Relaxed structures: Fr2Cu2TiTe4

In Fr2Cu2TiTe4, a fraction x of the Cu atoms was replaced by Ag. Every composition used one cell of 9 atoms with 2 of these sites, and the atoms and the lattice relaxed.

Fr2Cu2TiTe4 (C222), relaxed in PBEsol (our DFT code):
{"group": "C222", "cell": {"a": 6.104, "b": 15.395, "c": 6.105}, "sites": [["Cu", "2a", 0, 0, 0], ["Cu", "2c", 0, 0.5, 0.5], ["Fr", "4k", 0.25, 0.25, 0.2518], ["Te", "8l", 0.2487, 0.0941, 0.7491], ["Ti", "2b", 0, 0.5, 0]]}

Fr2Cu2TiTe4 (C222), relaxed in mBEEF (VASP):
{"group": "C222", "cell": {"a": 6.239, "b": 15.824, "c": 6.269}, "sites": [["Cu", "2a", 0, 0, 0], ["Cu", "2c", 0, 0.5, 0.5], ["Fr", "4k", 0.25, 0.25, 0.2534], ["Te", "8l", 0.2468, 0.4098, 0.7539], ["Ti", "2b", 0, 0.5, 0]]}

Fr2Cu2TiTe4 (C222), relaxed in r2SCAN+D3(BJ) (our DFT code):
{"group": "C222", "cell": {"a": 6.163, "b": 15.569, "c": 6.164}, "sites": [["Cu", "2a", 0, 0, 0], ["Cu", "2c", 0, 0.5, 0.5], ["Fr", "4k", 0.25, 0.25, 0.2532], ["Te", "8l", 0.2496, 0.4067, 0.751], ["Ti", "2b", 0, 0.5, 0]]}

Fr2CuAgTiTe4 (C222), relaxed in PBEsol (our DFT code):
{"group": "C222", "cell": {"a": 6.371, "b": 15.34, "c": 6.175}, "sites": [["Ag", "2a", 0, 0, 0], ["Cu", "2c", 0, 0.5, 0.5], ["Fr", "4k", 0.25, 0.25, 0.2495], ["Te", "8l", 0.2308, 0.4023, 0.7458], ["Ti", "2b", 0, 0.5, 0]]}

Fr2CuAgTiTe4 (C222), relaxed in mBEEF (VASP):
{"group": "C222", "cell": {"a": 6.551, "b": 15.83, "c": 6.307}, "sites": [["Ag", "2a", 0, 0, 0], ["Cu", "2c", 0, 0.5, 0.5], ["Fr", "4k", 0.25, 0.25, 0.2514], ["Te", "8l", 0.2263, 0.4066, 0.7498], ["Ti", "2b", 0, 0.5, 0]]}

Fr2CuAgTiTe4 (C222), relaxed in r2SCAN+D3(BJ) (our DFT code):
{"group": "C222", "cell": {"a": 6.452, "b": 15.491, "c": 6.236}, "sites": [["Ag", "2a", 0, 0, 0], ["Cu", "2c", 0, 0.5, 0.5], ["Fr", "4k", 0.25, 0.25, 0.2507], ["Te", "8l", 0.2288, 0.403, 0.7472], ["Ti", "2b", 0, 0.5, 0]]}

Fr2Ag2TiTe4 (C222), relaxed in PBEsol (our DFT code):
{"group": "C222", "cell": {"a": 6.449, "b": 15.168, "c": 6.436}, "sites": [["Ag", "2a", 0, 0, 0], ["Ag", "2c", 0, 0.5, 0.5], ["Fr", "4k", 0.25, 0.25, 0.2637], ["Te", "8l", 0.2336, 0.3973, 0.7679], ["Ti", "2b", 0, 0.5, 0]]}
